Relaxed structures: Fm-3m Ni(100) on R3c LiNbO3(11-20)

7 cells of Ni(100) on 1 of LiNbO3(11-20), with [01-3] along [1-10-1]; the film is strained by +1.4% and −4.5% in the plane and +1.7% along its normal. The learned potential PET-MAD placed the film on the substrate, for up to three pairs of terminations. DFT then relaxed up to 6 Å on each side of the interface, with the rest of the substrate held and the rest of the film rigid, and the same atoms of each slab alone.

The strained slab of Fm-3m Ni(100) alone (Ni49), relaxed in r2SCAN+rVV10:
49
Lattice="5.4703 0 0 0.6924 7.4553 0 0 0 24" pbc="T T F"
Ni 4.931 0.907 6.75
Ni 2.685 1.972 6.75
Ni 0.44 3.037 6.75
Ni 3.664 4.102 6.75
Ni 1.419 5.167 6.75
Ni 4.644 6.232 6.75
Ni 2.398 7.298 6.75
Ni 3.318 0.375 8.456
Ni 1.073 1.44 8.456
Ni 4.298 2.505 8.456
Ni 2.052 3.57 8.456
Ni 5.277 4.635 8.456
Ni 3.031 5.7 8.456
Ni 0.786 6.765 8.456
Ni 4.931 0.907 10.234
Ni 2.685 1.972 10.234
Ni 0.44 3.037 10.234
Ni 3.664 4.102 10.234
Ni 1.419 5.167 10.234
Ni 4.644 6.232 10.234
Ni 2.398 7.298 10.234
Ni 3.318 0.375 12
Ni 1.073 1.44 12
Ni 4.298 2.505 12
Ni 2.052 3.57 12
Ni 5.277 4.635 12
Ni 3.031 5.7 12
Ni 0.786 6.765 12
Ni 4.931 0.907 13.764
Ni 2.685 1.972 13.764
Ni 0.44 3.037 13.764
Ni 3.664 4.102 13.764
Ni 1.419 5.167 13.764
Ni 4.644 6.232 13.764
Ni 2.398 7.298 13.764
Ni 3.318 0.375 15.528
Ni 1.073 1.44 15.528
Ni 4.298 2.505 15.528
Ni 2.052 3.57 15.528
Ni 5.277 4.635 15.528
Ni 3.031 5.7 15.528
Ni 0.786 6.765 15.528
Ni 4.931 0.907 17.292
Ni 2.685 1.972 17.292
Ni 0.44 3.037 17.292
Ni 3.664 4.102 17.292
Ni 1.419 5.167 17.292
Ni 4.644 6.232 17.292
Ni 2.398 7.298 17.292

The interface (Li16Nb16Ni49O48), relaxed in r2SCAN+rVV10:
129
Lattice="5.4703 0 0 0.6924 7.4553 0 0 0 46.08" pbc="T T F"
O 4.634 2.167 6.741
O 4.815 6.324 7.398
O 1.183 4.056 7.627
Nb 0.298 2.277 8.035
O 0.869 0.359 8.231
Nb 0.796 5.881 8.276
Li 3.474 7.313 8.367
Li 2.99 3.81 8.487
O 2.825 5.597 9.217
O 4.559 2.819 9.348
O 1.863 2.665 9.805
O 5.57 5.579 9.97
O 3.444 0.346 10.194
Li 0.363 3.649 10.818
Nb 3.254 2.105 10.868
Nb 3.614 5.847 10.882
Li 6.062 7.437 11.029
O 3.695 4.085 11.521
O 5.201 1.8 11.778
O 2.165 6.519 11.864
O 4.912 6.498 12.443
O 2.447 1.79 12.529
O 0.981 4.075 12.772
Li 2.739 0.002 13.435
Nb 0.548 2.104 13.435
Li 3.085 3.73 13.435
Nb 0.894 5.832 13.435
O 0.635 0.347 14.099
O 2.791 5.518 14.338
O 4.56 2.759 14.425
O 1.825 2.759 15.002
O 5.526 5.518 15.089
O 3.37 0.347 15.328
Li 0.004 0.002 15.992
Nb 3.283 2.104 15.992
Li 0.35 3.73 15.992
Nb 3.63 5.832 15.992
O 3.716 4.075 16.655
O 5.18 1.791 16.894
O 2.171 6.486 16.982
O 2.445 1.791 17.645
O 4.906 6.486 17.558
O 0.981 4.075 17.884
Li 2.739 0.002 18.548
Nb 0.548 2.104 18.548
Li 3.085 3.73 18.548
Nb 0.894 5.832 18.548
O 0.635 0.347 19.211
O 4.56 2.759 19.538
O 2.791 5.518 19.45
O 1.825 2.759 20.114
O 5.526 5.518 20.201
O 3.37 0.347 20.44
Li 0.004 0.002 21.104
Nb 3.283 2.104 21.104
Li 0.35 3.73 21.104
Nb 3.63 5.832 21.104
O 3.716 4.075 21.767
O 5.183 1.797 22
O 2.184 6.484 22.116
O 2.449 1.753 22.741
O 4.919 6.496 22.691
O 0.932 4.099 22.975
Nb 0.565 2.097 23.646
Li 3.146 3.764 23.701
Nb 0.918 5.833 23.673
Li 3.446 7.423 23.688
O 0.69 0.362 24.354
O 2.811 5.564 24.64
O 4.591 2.643 24.734
O 1.858 2.907 25.041
O 5.542 5.586 25.348
O 3.468 0.365 25.792
Li 0.358 3.784 26.067
Li 0.713 7.351 26.139
Nb 3.132 2.208 26.244
Nb 3.644 5.923 26.338
O 3.874 4.001 26.755
O 2.026 6.411 27.167
O 1.599 2.16 27.408
Ni 3.952 4.183 28.654
Ni 1.494 5.255 28.7
Ni 2.924 2.015 28.79
Ni 0.618 3.083 28.788
Ni 4.815 6.342 28.833
Ni 2.599 7.367 28.769
Ni 5.048 0.98 28.882
Ni 1.248 1.497 30.546
Ni 4.452 2.594 30.533
Ni 2.237 3.663 30.504
Ni 5.472 4.697 30.503
Ni 3.214 5.753 30.508
Ni 0.968 6.833 30.545
Ni 3.471 0.441 30.563
Ni 5.105 0.984 32.301
Ni 2.852 2.052 32.296
Ni 0.621 3.115 32.282
Ni 3.839 4.176 32.286
Ni 1.598 5.239 32.289
Ni 4.829 6.296 32.298
Ni 2.582 7.364 32.295
Ni 3.496 0.448 34.053
Ni 1.25 1.513 34.053
Ni 4.475 2.578 34.053
Ni 2.23 3.643 34.053
Ni 5.455 4.708 34.053
Ni 3.209 5.773 34.053
Ni 0.964 6.838 34.053
Ni 5.108 0.981 35.817
Ni 2.863 2.046 35.817
Ni 0.617 3.111 35.817
Ni 3.842 4.176 35.817
Ni 1.597 5.241 35.817
Ni 4.821 6.306 35.817
Ni 2.576 7.371 35.817
Ni 3.496 0.448 37.581
Ni 1.25 1.513 37.581
Ni 4.475 2.578 37.581
Ni 2.23 3.643 37.581
Ni 5.455 4.708 37.581
Ni 3.209 5.773 37.581
Ni 0.964 6.838 37.581
Ni 5.108 0.981 39.345
Ni 2.863 2.046 39.345
Ni 0.617 3.111 39.345
Ni 3.842 4.176 39.345
Ni 1.597 5.241 39.345
Ni 4.821 6.306 39.345
Ni 2.576 7.371 39.345
